Relaxed point defects in Ti7Sn3O20 (Cmmm)

Each is one defect in a periodic cell, named by the atoms that it adds and removes. Nearby atoms may have rearranged, and its site needn't be the most stable one. Unless it was free, the lattice is the bulk crystal's, which may come from another functional.

Ti in place of one O atom (O79Sn12Ti29, charge +3, atomic moments summing to 0.9 μB), loosely relaxed in r2SCAN:
120
Lattice="6.5727 -6.5723 0 -6.5727 -6.5723 0 0 0 -15.1533" pbc="T T T"
Ti -3.28 -9.86 -15.148
O -1.284 -9.855 -15.147
O 1.276 -9.87 -15.141
O 2.037 -6.556 -15.127
Ti 6.557 -6.559 -15.139
Ti -0.06 -6.549 -15.149
Ti -3.287 -3.287 -15.141
O -1.267 -3.275 -15.139
O 1.291 -3.282 -15.141
Ti -3.371 -6.567 -13.765
O 0.001 -11.833 -13.679
Ti -0.046 -9.869 -13.728
O -3.295 -8.53 -13.693
O 3.292 -8.529 -13.712
O 0.033 -7.902 -13.73
Ti 3.354 -6.546 -13.738
O 0.027 -5.251 -13.709
O -3.273 -4.592 -13.708
O 3.316 -4.582 -13.679
Ti 0.054 -3.272 -13.717
O 0.038 -1.308 -13.678
O -1.943 -6.581 -12.236
Sn 0.097 -6.604 -12.169
O 2.1 -6.561 -12.157
O 1.238 -9.875 -12.142
Sn -3.307 -9.813 -12.114
O -1.252 -9.81 -12.094
Sn 3.269 -9.84 -12.146
Sn -6.49 -6.58 -12.102
O 4.591 -6.606 -12.083
O -4.438 -6.529 -12.117
O -1.262 -3.264 -12.138
O 1.223 -3.282 -12.107
Ti -2.957 -6.427 -10.774
Ti 0.065 -9.79 -10.696
Ti 3.269 -6.618 -10.712
Ti -0.117 -3.438 -10.697
O 3.254 -8.536 -10.56
O 0.059 -7.896 -10.564
O -0.006 -5.282 -10.603
O 3.315 -4.588 -10.582
O 0.061 -11.835 -10.52
O -3.449 -8.425 -10.463
O -3.272 -4.597 -10.541
O 0.21 -1.302 -10.44
Ti -4.864 -8.153 -9.176
O -1.874 -6.558 -9.237
O 1.971 -6.517 -9.169
O -1.328 -3.246 -9.176
O -1.276 -9.9 -9.127
O 1.323 -9.875 -9.139
O 4.513 -6.596 -9.112
O 1.285 -3.44 -9.101
Ti 3.252 -9.787 -9.041
Ti 0.044 -6.602 -9.027
Ti 6.303 -6.349 -9.032
Ti 3.482 -3.609 -8.988
O -3.452 -8.737 -7.691
Sn -3.37 -6.437 -7.657
O 0.222 -1.263 -7.718
O 3.235 -8.617 -7.563
O 0.048 -7.812 -7.576
O -0.045 -5.359 -7.559
O -3.209 -4.433 -7.558
O -0.005 -11.886 -7.518
Sn 0.043 -9.836 -7.532
Sn 3.175 -6.63 -7.511
O 3.374 -4.622 -7.479
Sn -0.121 -3.34 -7.526
O -2.036 -6.617 -6.09
O 1.316 -9.872 -5.951
Ti 3.263 -9.851 -5.982
Ti -3.341 -9.798 -6.025
O -1.338 -9.798 -6.011
O 4.603 -6.657 -6.012
Ti -0.054 -6.569 -6.021
Ti 6.563 -6.577 -5.965
O 1.282 -3.307 -5.998
O 1.913 -6.569 -5.935
O -4.637 -6.549 -5.919
O -1.345 -3.216 -5.949
O -0.06 -11.833 -4.604
O -3.306 -8.549 -4.58
O 3.265 -8.528 -4.566
O -0.056 -7.885 -4.584
Ti -3.3 -6.569 -4.572
O -0.073 -5.256 -4.602
O -3.258 -4.602 -4.585
O 3.292 -4.599 -4.614
O 0.004 -1.32 -4.567
Ti -0.073 -9.829 -4.508
Ti 3.315 -6.558 -4.5
Ti 0.007 -3.286 -4.48
Sn -0.004 -13.133 -2.991
O -1.247 -9.863 -2.995
O 1.223 -9.867 -3.018
Sn 3.276 -9.856 -3.002
O -4.53 -6.558 -3.019
O -2.052 -6.58 -3.004
Sn -0.005 -6.563 -3.009
O 2.041 -6.554 -3.006
O 4.519 -6.565 -2.998
O -1.243 -3.276 -2.986
O 1.233 -3.305 -3.008
Sn 3.28 -3.306 -3.006
Ti 0.043 -9.841 -1.488
Ti -3.274 -6.576 -1.545
Ti 3.227 -6.581 -1.481
Ti -0.028 -3.272 -1.47
O 0.002 -11.822 -1.418
O -3.295 -8.545 -1.431
O 3.273 -8.538 -1.428
O 0.019 -7.884 -1.433
O 0.006 -5.252 -1.431
O -3.286 -4.598 -1.428
O 3.285 -4.602 -1.418
O 0.011 -1.315 -1.421
O -4.579 -6.564 -0.011
O -2.005 -6.571 -0.008
O 4.591 -6.57 -0.004

Ti in place of one O atom (O79Sn12Ti29, charge +5, atomic moments summing to 0.7 μB), loosely relaxed in r2SCAN:
120
Lattice="6.5727 -6.5723 0 -6.5727 -6.5723 0 0 0 -15.1533" pbc="T T T"
Ti -0.056 -6.544 -15.151
Ti -3.276 -9.86 -15.15
O 1.269 -9.862 -15.144
Ti 3.284 -9.856 -15.144
O 2.035 -6.554 -15.133
O -1.269 -3.265 -15.134
O 1.286 -3.275 -15.144
Ti -3.377 -6.572 -13.771
Ti 3.352 -6.554 -13.754
O -0.002 -11.817 -13.689
Ti -0.062 -9.86 -13.743
O -3.318 -8.534 -13.683
O 3.282 -8.527 -13.712
O 0.027 -7.897 -13.737
O 0.021 -5.243 -13.705
O -3.286 -4.597 -13.71
O 3.304 -4.59 -13.682
Ti 0.059 -3.262 -13.733
O 0.044 -1.296 -13.671
Sn 3.251 -9.844 -12.156
O -1.961 -6.595 -12.232
Sn 0.075 -6.607 -12.181
O 2.079 -6.556 -12.157
O 1.227 -9.863 -12.142
O -1.27 -9.803 -12.088
O 4.582 -6.616 -12.066
Sn -6.5 -6.547 -12.124
O -4.45 -6.529 -12.099
O -1.282 -3.251 -12.144
O 1.197 -3.288 -12.072
Sn 3.243 -3.266 -12.122
Ti -2.998 -6.438 -10.8
Ti 0.056 -9.778 -10.719
Ti 3.237 -6.653 -10.738
Ti -0.177 -3.495 -10.722
O 3.258 -8.546 -10.554
O 0.016 -7.882 -10.557
O -0.075 -5.31 -10.586
O 3.324 -4.601 -10.571
O 0.031 -11.816 -10.523
O -3.264 -4.605 -10.548
O -3.481 -8.466 -10.437
O 0.279 -1.201 -10.39
O -1.983 -6.595 -9.182
O 1.947 -6.539 -9.154
O -1.299 -3.226 -9.168
Ti 1.656 -1.684 -9.205
O -1.248 -9.898 -9.114
O 1.324 -9.859 -9.147
O 4.477 -6.551 -9.105
O 1.32 -3.457 -9.12
Ti 3.228 -9.827 -9.04
Ti 0.052 -6.634 -9.018
Ti 6.222 -6.295 -9.042
Ti 3.548 -3.628 -9.013
O 0.29 -1.216 -7.812
O -3.482 -8.65 -7.75
O 3.253 -8.641 -7.57
O 0.031 -7.808 -7.57
O -0.064 -5.366 -7.568
O -3.26 -4.512 -7.588
O 0.009 -11.878 -7.541
Sn 0.066 -9.825 -7.519
Sn 3.168 -6.637 -7.501
Sn -3.195 -6.532 -7.535
O 3.349 -4.596 -7.494
Sn -0.133 -3.352 -7.511
O 1.329 -9.865 -5.95
Ti 3.259 -9.866 -5.991
O -1.339 -9.792 -6.019
O -4.585 -6.567 -5.998
O -1.961 -6.633 -5.975
O 4.626 -6.65 -6.035
Ti -6.541 -6.548 -5.958
Ti 0.005 -6.545 -5.992
O 1.281 -3.286 -6.029
Ti 3.239 -3.263 -5.972
O 1.933 -6.569 -5.932
O -1.352 -3.218 -5.949
O -0.019 -11.835 -4.621
O -3.323 -8.549 -4.583
O 3.274 -8.537 -4.58
O -0.011 -7.884 -4.569
O -0.029 -5.241 -4.595
O -3.27 -4.611 -4.588
O 3.291 -4.593 -4.621
O 0.033 -1.306 -4.583
Ti -0.067 -9.795 -4.498
Ti -3.295 -6.563 -4.501
Ti 3.361 -6.594 -4.492
Ti 0.016 -3.268 -4.468
Sn 0.004 -13.126 -2.989
O -1.246 -9.862 -3.008
O 1.226 -9.866 -3.019
Sn 3.278 -9.859 -3.002
O -4.524 -6.556 -3.015
O -2.044 -6.579 -3.008
Sn 0.009 -6.553 -3.001
O 2.06 -6.552 -3.02
O 4.534 -6.56 -3.009
O -1.24 -3.265 -3.001
O 1.236 -3.293 -3.006
Sn 3.283 -3.299 -2.992
Ti 0.052 -9.836 -1.491
Ti -3.266 -6.573 -1.515
Ti 3.215 -6.58 -1.485
Ti -0.034 -3.268 -1.472
O 0.002 -11.815 -1.421
O -3.292 -8.537 -1.427
O 3.277 -8.536 -1.433
O 0.018 -7.875 -1.433
O 0.002 -5.242 -1.43
O -3.278 -4.598 -1.429
O 3.284 -4.602 -1.417
O 0.008 -1.308 -1.424
O -1.292 -9.847 0
O -4.577 -6.563 -0.018
O -2.01 -6.571 0.001
O 4.589 -6.57 -0.004
Ti 6.549 -6.561 0.001

Sn in place of one O atom (O79Sn13Ti28, charge +2), loosely relaxed in r2SCAN:
120
Lattice="6.5727 -6.5723 0 -6.5727 -6.5723 0 0 0 -15.1533" pbc="T T T"
O -0.008 -11.822 -13.755
Ti -0.012 -9.851 -13.673
O -3.319 -8.549 -13.702
O 3.292 -8.536 -13.737
O -0.021 -7.897 -13.73
Ti -3.31 -6.587 -13.712
Ti 3.262 -6.58 -13.681
O -0.011 -5.275 -13.7
O -3.288 -4.607 -13.712
O 3.249 -4.616 -13.736
Ti -0.017 -3.289 -13.723
O -0.01 -1.317 -13.703
Sn -0.025 -13.085 -12.176
O -1.249 -9.883 -12.187
O 1.226 -9.872 -12.19
Sn 3.264 -9.826 -12.165
O -2.065 -6.598 -12.154
O 4.502 -6.533 -12.158
O -1.242 -3.307 -12.163
O 1.252 -3.309 -12.152
Sn 3.3 -3.331 -12.154
Sn -0.007 -6.621 -12.14
O 2.033 -6.613 -12.131
O -4.548 -6.544 -12.131
Ti -3.279 -6.563 -10.701
Ti 0.023 -3.378 -10.74
O -0.033 -1.371 -10.67
Ti -0.018 -9.866 -10.635
O -3.294 -8.533 -10.585
O 3.41 -8.531 -10.583
Ti 3.287 -6.557 -10.637
O -0.048 -5.257 -10.585
O -3.171 -4.622 -10.607
O 3.244 -4.611 -10.551
O -0.061 -11.876 -10.513
O -0.091 -7.888 -10.534
O 1.478 -9.848 -9.515
O -1.363 -9.927 -9.219
Ti -3.328 -9.759 -9.16
O -4.665 -6.55 -9.156
O 1.9 -6.581 -9.187
Ti -3.109 -3.351 -9.216
O 1.324 -3.278 -9.177
Ti 0.011 -0.235 -9.246
O -2.032 -6.551 -9.143
O 4.553 -6.637 -9.102
Ti -0.09 -6.535 -9.097
O -1.256 -3.229 -9.129
Sn -0.973 -11.193 -7.575
Sn 0.98 -9.419 -7.577
O 2.984 -8.675 -7.577
O -3.331 -8.624 -7.577
O -0.037 -7.701 -7.577
Sn -3.35 -6.551 -7.577
Sn 3.138 -6.622 -7.577
O -0.041 -5.28 -7.577
O 3.451 -4.556 -7.577
O -3.352 -4.479 -7.577
Sn 0.079 -3.274 -7.576
O 0.03 -1.18 -7.577
O 4.551 -6.638 -6.051
Ti -0.089 -6.532 -6.058
Ti -3.334 -9.761 -5.994
O -4.666 -6.552 -5.998
O -2.032 -6.551 -6.01
O 1.899 -6.581 -5.967
O 1.324 -3.278 -5.976
O -1.257 -3.23 -6.024
O -1.364 -9.928 -5.933
Ti -3.111 -3.35 -5.936
Ti 0.011 -0.235 -5.907
O 1.477 -9.849 -5.64
O -0.061 -11.876 -4.641
O -3.295 -8.534 -4.57
O 3.408 -8.532 -4.569
O -0.091 -7.888 -4.62
O -0.048 -5.257 -4.569
O 3.242 -4.612 -4.602
Ti -0.022 -9.865 -4.521
Ti -3.278 -6.563 -4.453
Ti 3.287 -6.557 -4.514
O -3.173 -4.623 -4.546
O -0.034 -1.372 -4.484
Ti 0.016 -3.377 -4.411
Sn -0.025 -13.087 -2.979
O -1.249 -9.884 -2.968
O 1.226 -9.873 -2.963
Sn 3.263 -9.827 -2.988
O -2.064 -6.599 -3
Sn -0.007 -6.622 -3.014
O 2.033 -6.614 -3.022
O -4.548 -6.545 -3.022
O 4.502 -6.533 -2.995
O -1.244 -3.308 -2.989
O 1.25 -3.309 -3.001
Sn 3.298 -3.331 -3
Ti -0.011 -9.851 -1.482
O -3.318 -8.549 -1.452
Ti 3.262 -6.582 -1.472
O -0.012 -5.275 -1.453
O -0.011 -1.318 -1.45
O -0.009 -11.822 -1.399
O 3.292 -8.537 -1.416
O -0.022 -7.897 -1.423
Ti -3.31 -6.586 -1.442
O -3.287 -4.607 -1.44
O 3.249 -4.616 -1.418
Ti -0.013 -3.289 -1.429
Ti -3.239 -9.855 -0.002
O -1.312 -9.854 0.001
O 1.281 -9.859 -0.001
Ti 3.206 -9.892 0.001
O -4.576 -6.584 -0.001
O -2.026 -6.576 0
Ti 0.008 -6.554 0
O 1.985 -6.579 0
O 4.551 -6.579 0
Ti 6.506 -6.597 0
O -1.282 -3.299 0.001
O 1.261 -3.286 0

Sn in place of one O atom (O79Sn13Ti28, charge +4), loosely relaxed in r2SCAN:
120
Lattice="6.5727 -6.5723 0 -6.5727 -6.5723 0 0 0 -15.1533" pbc="T T T"
O -3.278 -8.545 -13.777
O 0.014 -1.256 -13.801
O 0.041 -11.8 -13.671
O 3.275 -8.55 -13.713
O -0.038 -7.856 -13.708
O -0.04 -5.265 -13.692
O -3.284 -4.595 -13.698
O 3.269 -4.626 -13.66
Ti 0.049 -9.776 -13.603
Ti 3.22 -6.642 -13.569
Ti -0.119 -3.357 -13.627
Ti -3.004 -6.463 -13.515
O -1.245 -9.828 -12.171
O 1.239 -9.823 -12.156
O -4.452 -6.591 -12.202
O 4.542 -6.593 -12.179
O -1.263 -3.253 -12.154
O 1.21 -3.246 -12.189
Sn -3.312 -9.819 -12.117
Sn 3.271 -9.836 -12.084
Sn -6.518 -6.591 -12.124
Sn 0.056 -6.571 -12.071
O 2.06 -6.583 -12.128
O -1.969 -6.562 -12.047
O 0.018 -11.83 -10.574
Ti -0.042 -9.862 -10.597
Ti -3.356 -6.562 -10.55
Ti 3.366 -6.548 -10.585
O -3.307 -4.605 -10.557
O 3.292 -4.591 -10.571
Ti 0.031 -3.28 -10.598
O 0.027 -1.308 -10.557
O -3.304 -8.525 -10.547
O 3.293 -8.512 -10.541
O 0.016 -7.901 -10.536
O 0.028 -5.227 -10.549
O -1.312 -9.866 -9.161
O 1.318 -9.865 -9.171
O -1.961 -6.564 -9.183
O 1.976 -6.552 -9.181
O -1.317 -3.272 -9.183
O 1.313 -3.273 -9.154
Ti -0.001 -13.133 -9.08
Ti 3.28 -9.85 -9.083
O -4.598 -6.562 -9.129
Ti 0.015 -6.565 -9.083
O 4.609 -6.55 -9.144
Ti 3.28 -3.285 -9.081
O 0.003 -11.901 -7.58
Sn 0.022 -9.847 -7.579
O -3.269 -8.617 -7.58
O 3.279 -8.613 -7.579
O 0.009 -7.799 -7.579
Sn -3.226 -6.567 -7.58
Sn 3.25 -6.569 -7.58
O -0.003 -5.33 -7.579
O -3.267 -4.515 -7.579
O 3.279 -4.518 -7.58
Sn -0.035 -3.28 -7.58
O -0.007 -1.228 -7.58
Ti 0 -13.134 -6.081
Ti 3.276 -9.85 -6.075
Ti 0.016 -6.565 -6.074
Ti 3.278 -3.284 -6.078
O -1.312 -9.866 -5.999
O 1.319 -9.865 -5.988
O -4.598 -6.562 -6.03
O -1.962 -6.564 -5.977
O 1.976 -6.552 -5.979
O 4.609 -6.55 -6.014
O -1.317 -3.272 -5.977
O 1.314 -3.272 -6.005
O 0.017 -11.831 -4.586
Ti -0.049 -9.863 -4.56
O -3.304 -8.524 -4.613
O 3.294 -8.513 -4.617
O 0.016 -7.901 -4.623
Ti -3.353 -6.561 -4.609
Ti 3.367 -6.549 -4.575
O 0.029 -5.227 -4.61
O -3.307 -4.605 -4.602
O 3.292 -4.591 -4.587
Ti 0.026 -3.28 -4.563
O 0.027 -1.307 -4.604
Sn 3.271 -9.837 -3.075
O -1.967 -6.561 -3.112
Sn 0.057 -6.571 -3.088
Sn -3.313 -9.818 -3.041
O -1.246 -9.829 -2.989
O 1.238 -9.823 -3.002
Sn -6.517 -6.592 -3.036
O -4.452 -6.591 -2.957
O 2.06 -6.583 -3.032
O 4.543 -6.592 -2.98
O -1.263 -3.252 -3.005
O 1.21 -3.246 -2.971
Ti 0.052 -9.776 -1.553
Ti 3.219 -6.642 -1.59
Ti -3.003 -6.462 -1.647
O 0.039 -11.801 -1.488
O -0.038 -7.856 -1.451
O -0.038 -5.265 -1.466
O -3.285 -4.595 -1.46
O 3.269 -4.626 -1.5
Ti -0.116 -3.358 -1.532
O 3.275 -8.55 -1.446
O -3.279 -8.543 -1.381
O 0.013 -1.255 -1.357
O -1.235 -9.998 -0.002
Ti 3.23 -9.853 -0.003
O 1.3 -9.826 -0.004
Sn -4.831 -7.831 0
Ti 0.093 -6.563 -0.003
O 1.956 -6.57 -0.003
O -2.051 -6.528 -0.003
O 4.423 -6.497 -0.003
Ti 6.162 -6.206 -0.001
Ti 3.502 -3.577 -0.003
O -1.304 -3.296 -0.003
O 1.305 -3.231 -0.003

Sn in place of one O atom (O79Sn13Ti28, charge +6), loosely relaxed in r2SCAN:
120
Lattice="6.5727 -6.5723 0 -6.5727 -6.5723 0 0 0 -15.1533" pbc="T T T"
O 0.19 -1.143 -13.881
O -3.389 -8.496 -13.806
O 0.07 -11.779 -13.674
O 3.267 -8.541 -13.713
O -0.056 -7.86 -13.696
O -0.161 -5.339 -13.685
O -3.279 -4.575 -13.688
Ti 0.035 -9.782 -13.563
O 3.305 -4.624 -13.626
Ti -0.178 -3.502 -13.62
Ti 3.245 -6.659 -13.54
Ti -2.974 -6.423 -13.428
O -1.275 -9.799 -12.181
O -4.428 -6.551 -12.211
O 4.58 -6.618 -12.202
O 1.181 -3.275 -12.232
O -1.275 -3.232 -12.153
O 1.227 -9.808 -12.146
Sn 3.259 -9.821 -12.07
Sn -6.485 -6.559 -12.105
O 2.075 -6.564 -12.127
Sn 3.22 -3.25 -12.095
O -1.939 -6.579 -11.998
Sn 0.082 -6.593 -12.039
O 0.016 -11.811 -10.568
Ti -0.054 -9.853 -10.562
O -3.326 -8.517 -10.553
Ti 3.373 -6.547 -10.56
O -3.303 -4.598 -10.554
O 3.3 -4.593 -10.565
Ti 0.029 -3.266 -10.586
O 0.055 -1.296 -10.571
O 3.291 -8.501 -10.536
O 0.033 -7.9 -10.511
Ti -3.333 -6.551 -10.506
O 0.039 -5.221 -10.548
O -1.32 -9.851 -9.153
O 1.318 -9.862 -9.17
O -1.95 -6.561 -9.178
O 1.995 -6.542 -9.18
O -1.313 -3.257 -9.19
O 1.313 -3.264 -9.153
Ti 0.009 -13.128 -9.069
Ti 3.277 -9.845 -9.075
O -4.597 -6.55 -9.119
O 4.625 -6.551 -9.146
Ti 0.042 -6.545 -9.072
Ti 3.267 -3.278 -9.072
O 0.003 -11.891 -7.579
Sn 0.022 -9.834 -7.579
O -3.272 -8.608 -7.58
O 3.285 -8.605 -7.58
O 0.025 -7.787 -7.58
Sn -3.222 -6.561 -7.579
Sn 3.272 -6.563 -7.58
O 0.005 -5.313 -7.58
O -3.253 -4.511 -7.579
O 3.28 -4.514 -7.579
Sn -0.034 -3.27 -7.58
O -0.003 -1.221 -7.58
Ti 0.008 -13.128 -6.09
Ti 3.273 -9.846 -6.083
Ti 0.041 -6.547 -6.087
Ti 3.266 -3.279 -6.086
O -1.321 -9.851 -6.006
O 1.318 -9.862 -5.989
O -4.597 -6.55 -6.04
O -1.951 -6.56 -5.981
O 4.624 -6.551 -6.014
O 1.995 -6.542 -5.981
O -1.313 -3.257 -5.97
O 1.313 -3.264 -6.006
Ti -3.333 -6.551 -4.653
O 0.015 -11.811 -4.591
Ti -0.059 -9.854 -4.595
O -3.326 -8.517 -4.605
O 3.29 -8.501 -4.623
O 0.033 -7.9 -4.649
Ti 3.371 -6.547 -4.601
O 0.039 -5.221 -4.611
O -3.302 -4.597 -4.605
O 3.299 -4.593 -4.594
Ti 0.026 -3.266 -4.574
O 0.054 -1.296 -4.588
O -1.939 -6.578 -3.16
Sn 3.259 -9.821 -3.088
Sn -6.486 -6.56 -3.053
Sn 0.081 -6.593 -3.119
Sn 3.219 -3.25 -3.063
O -1.276 -9.798 -2.979
O 1.226 -9.809 -3.013
O 2.075 -6.565 -3.033
O 4.579 -6.618 -2.957
O -1.276 -3.233 -3.005
O -4.429 -6.55 -2.949
O 1.181 -3.276 -2.927
Ti -2.976 -6.424 -1.732
Ti 0.037 -9.782 -1.594
Ti 3.244 -6.659 -1.619
O 0.068 -11.779 -1.485
O -0.055 -7.86 -1.463
O -0.159 -5.339 -1.474
O -3.28 -4.575 -1.471
O 3.304 -4.625 -1.533
Ti -0.176 -3.502 -1.54
O -3.39 -8.496 -1.352
O 3.267 -8.541 -1.446
O 0.19 -1.143 -1.277
O -1.233 -9.987 -0.003
O 1.293 -9.807 -0.003
Ti 3.164 -9.844 -0.003
Sn -4.879 -8.18 -0.002
Ti 0.135 -6.663 -0.003
O -2.263 -6.557 -0.003
O 1.942 -6.557 -0.003
O 4.419 -6.448 -0.003
Ti 6.151 -6.181 -0.003
Ti 3.556 -3.679 -0.003
O 1.265 -3.505 -0.002
O -1.293 -3.238 -0.003

Sn in place of one O atom (O79Sn13Ti28, charge +3, atomic moments summing to 0.8 μB), loosely relaxed in r2SCAN:
120
Lattice="6.5727 -6.5723 0 -6.5727 -6.5723 0 0 0 -15.1533" pbc="T T T"
O -0.004 -11.825 -13.752
Ti -0.001 -9.851 -13.673
O -3.314 -8.545 -13.702
O 3.288 -8.531 -13.734
O -0.012 -7.903 -13.728
Ti -3.305 -6.581 -13.713
Ti 3.269 -6.578 -13.686
O -0.007 -5.279 -13.697
O -3.29 -4.598 -13.706
O 3.257 -4.613 -13.734
Ti -0.012 -3.288 -13.727
O -0.005 -1.318 -13.702
Sn -0.02 -13.09 -12.173
O -1.249 -9.891 -12.175
O 1.225 -9.869 -12.164
Sn 3.263 -9.812 -12.157
O -1.243 -3.303 -12.159
Sn 3.294 -3.325 -12.156
O -2.059 -6.594 -12.149
Sn -0.004 -6.632 -12.139
O 2.039 -6.604 -12.122
O -4.542 -6.543 -12.13
O 4.506 -6.54 -12.149
O 1.247 -3.315 -12.146
Ti -3.276 -6.559 -10.707
Ti 0.013 -3.384 -10.747
O -0.028 -1.374 -10.66
Ti -0.048 -9.877 -10.632
O -3.285 -8.531 -10.584
Ti 3.279 -6.54 -10.648
O -0.046 -5.266 -10.581
O -3.181 -4.61 -10.6
O -0.066 -11.884 -10.513
O 3.394 -8.526 -10.55
O -0.087 -7.903 -10.529
O 3.258 -4.602 -10.547
O 1.444 -9.891 -9.451
Ti 0.03 -0.239 -9.252
O -1.351 -9.92 -9.173
Ti -3.338 -9.743 -9.158
O -4.655 -6.554 -9.161
O 1.902 -6.578 -9.201
Ti -3.104 -3.352 -9.208
O 1.325 -3.271 -9.178
O 4.573 -6.565 -9.059
O -2.023 -6.547 -9.143
Ti -0.091 -6.537 -9.105
O -1.258 -3.237 -9.121
Sn -1.103 -11.27 -7.575
Sn 0.971 -9.428 -7.577
O 2.971 -8.677 -7.577
O -3.337 -8.616 -7.577
O -0.023 -7.729 -7.577
Sn 3.105 -6.635 -7.577
Sn -3.345 -6.548 -7.577
O -0.023 -5.307 -7.577
O 3.39 -4.553 -7.576
O -3.345 -4.484 -7.577
Sn 0.078 -3.284 -7.577
O 0.036 -1.186 -7.577
O 4.572 -6.566 -6.094
O -1.352 -9.92 -5.979
Ti -3.343 -9.744 -5.996
O -4.655 -6.555 -5.992
O 1.901 -6.577 -5.953
O -2.023 -6.547 -6.011
Ti -0.089 -6.534 -6.049
O 1.324 -3.27 -5.975
O -1.258 -3.239 -6.032
Ti -3.104 -3.352 -5.945
Ti 0.032 -0.239 -5.901
O 1.444 -9.891 -5.703
O -0.065 -11.885 -4.641
O -3.285 -8.532 -4.569
O 3.394 -8.526 -4.604
O -0.087 -7.903 -4.625
O -0.046 -5.266 -4.572
O -3.181 -4.61 -4.553
O 3.257 -4.602 -4.607
Ti -0.051 -9.875 -4.523
Ti 3.28 -6.54 -4.504
O -0.029 -1.374 -4.494
Ti -3.275 -6.559 -4.447
Ti 0.009 -3.383 -4.404
Sn -0.02 -13.09 -2.981
O -1.249 -9.891 -2.979
O 1.224 -9.869 -2.989
Sn 3.263 -9.812 -2.996
O -2.059 -6.594 -3.005
Sn -0.004 -6.632 -3.014
O 2.039 -6.605 -3.031
O -4.542 -6.543 -3.024
O 4.506 -6.539 -3.004
O -1.245 -3.304 -2.995
O 1.246 -3.315 -3.007
Sn 3.294 -3.325 -2.998
Ti 0 -9.851 -1.483
O -3.313 -8.545 -1.451
Ti 3.269 -6.579 -1.466
O -0.007 -5.279 -1.457
O -0.006 -1.318 -1.451
O -0.005 -11.825 -1.401
O 3.288 -8.531 -1.42
O -0.013 -7.903 -1.425
Ti -3.304 -6.58 -1.441
O -3.29 -4.598 -1.447
O 3.257 -4.613 -1.419
Ti -0.009 -3.288 -1.425
Ti -3.232 -9.851 -0.001
O -1.303 -9.852 0.001
O 1.283 -9.862 -0.001
Ti 3.217 -9.9 0.001
O -4.569 -6.58 -0.001
O -2.021 -6.568 0
O 1.991 -6.572 0
O 4.557 -6.58 0
Ti 6.515 -6.598 0
Ti 0.005 -6.545 0
O -1.28 -3.302 0.001
O 1.262 -3.288 0

Sn in place of one O atom (O79Sn13Ti28, charge +5, atomic moments summing to 0.7 μB), loosely relaxed in r2SCAN:
120
Lattice="6.5727 -6.5723 0 -6.5727 -6.5723 0 0 0 -15.1533" pbc="T T T"
O -3.336 -8.519 -13.796
O 0.088 -1.217 -13.838
O 0.057 -11.795 -13.678
O 3.272 -8.545 -13.713
O -0.047 -7.858 -13.698
O -0.077 -5.295 -13.688
O -3.286 -4.588 -13.697
Ti 0.042 -9.781 -13.588
Ti 3.226 -6.648 -13.557
O 3.281 -4.621 -13.644
Ti -0.137 -3.427 -13.626
Ti -2.989 -6.444 -13.482
O -1.258 -9.818 -12.179
O 1.234 -9.819 -12.154
O -4.441 -6.574 -12.208
O 4.557 -6.602 -12.194
O 1.2 -3.258 -12.203
O -1.264 -3.243 -12.159
Sn 3.269 -9.829 -12.079
Sn -6.502 -6.58 -12.117
Sn 0.068 -6.579 -12.055
O 2.067 -6.576 -12.125
Sn 3.244 -3.244 -12.105
O -1.957 -6.56 -12.034
O 0.016 -11.823 -10.574
Ti -0.04 -9.86 -10.579
Ti 3.364 -6.547 -10.57
O -3.304 -4.6 -10.557
O 3.296 -4.592 -10.569
Ti 0.034 -3.273 -10.59
O 0.035 -1.302 -10.562
O -3.307 -8.518 -10.549
O 3.295 -8.508 -10.54
O 0.019 -7.901 -10.527
Ti -3.352 -6.554 -10.531
O 0.031 -5.225 -10.547
O -1.315 -9.862 -9.157
O 1.319 -9.862 -9.172
O -1.959 -6.56 -9.181
O 1.982 -6.55 -9.182
O -1.315 -3.266 -9.183
O 1.315 -3.266 -9.154
Ti -0.002 -13.133 -9.074
Ti 3.284 -9.848 -9.078
O -4.599 -6.557 -9.125
Ti 0.018 -6.561 -9.077
O 4.614 -6.55 -9.143
Ti 3.279 -3.281 -9.077
O 0.004 -11.898 -7.579
Sn 0.024 -9.846 -7.58
O -3.268 -8.612 -7.58
O 3.281 -8.608 -7.58
O 0.013 -7.798 -7.579
Sn -3.227 -6.563 -7.58
Sn 3.253 -6.566 -7.58
O 0.002 -5.325 -7.58
O -3.263 -4.514 -7.58
O 3.278 -4.516 -7.579
Sn -0.03 -3.279 -7.58
O -0.005 -1.227 -7.579
Ti -0.002 -13.134 -6.085
Ti 3.28 -9.848 -6.08
Ti 0.019 -6.562 -6.082
Ti 3.277 -3.281 -6.081
O -1.315 -9.861 -6.002
O 1.319 -9.863 -5.987
O -4.599 -6.556 -6.034
O -1.959 -6.56 -5.978
O 1.982 -6.55 -5.977
O 4.614 -6.55 -6.017
O -1.315 -3.266 -5.976
O 1.314 -3.266 -6.004
O 0.016 -11.822 -4.586
Ti -0.045 -9.861 -4.578
O -3.307 -8.518 -4.61
O 3.295 -8.508 -4.619
O 0.018 -7.901 -4.632
Ti -3.352 -6.554 -4.628
Ti 3.364 -6.548 -4.589
O 0.031 -5.225 -4.611
O -3.304 -4.6 -4.602
O 3.296 -4.591 -4.591
Ti 0.031 -3.274 -4.569
O 0.035 -1.302 -4.597
Sn 3.268 -9.829 -3.079
O -1.957 -6.56 -3.125
Sn 0.068 -6.579 -3.103
Sn 3.243 -3.244 -3.054
O -1.259 -9.817 -2.981
O 1.233 -9.82 -3.005
Sn -6.502 -6.58 -3.042
O -4.441 -6.574 -2.951
O 2.067 -6.576 -3.034
O 4.557 -6.602 -2.966
O 1.199 -3.258 -2.955
O -1.265 -3.243 -3
Ti -2.99 -6.444 -1.678
Ti 0.043 -9.781 -1.57
Ti 3.226 -6.648 -1.603
O 0.056 -11.795 -1.481
O -0.047 -7.858 -1.461
O -0.076 -5.295 -1.471
O -3.286 -4.588 -1.461
O 3.281 -4.621 -1.515
Ti -0.136 -3.427 -1.533
O -3.336 -8.518 -1.363
O 3.272 -8.545 -1.446
O 0.087 -1.217 -1.32
O -1.239 -9.989 -0.003
O 1.296 -9.814 -0.004
Ti 3.197 -9.843 -0.003
Sn -4.853 -7.964 -0.002
Ti 0.101 -6.619 -0.003
O 1.943 -6.566 -0.003
O -2.111 -6.541 -0.003
O 4.418 -6.47 -0.003
Ti 6.153 -6.207 -0.003
Ti 3.52 -3.622 -0.003
O -1.298 -3.276 -0.002
O 1.294 -3.341 -0.003
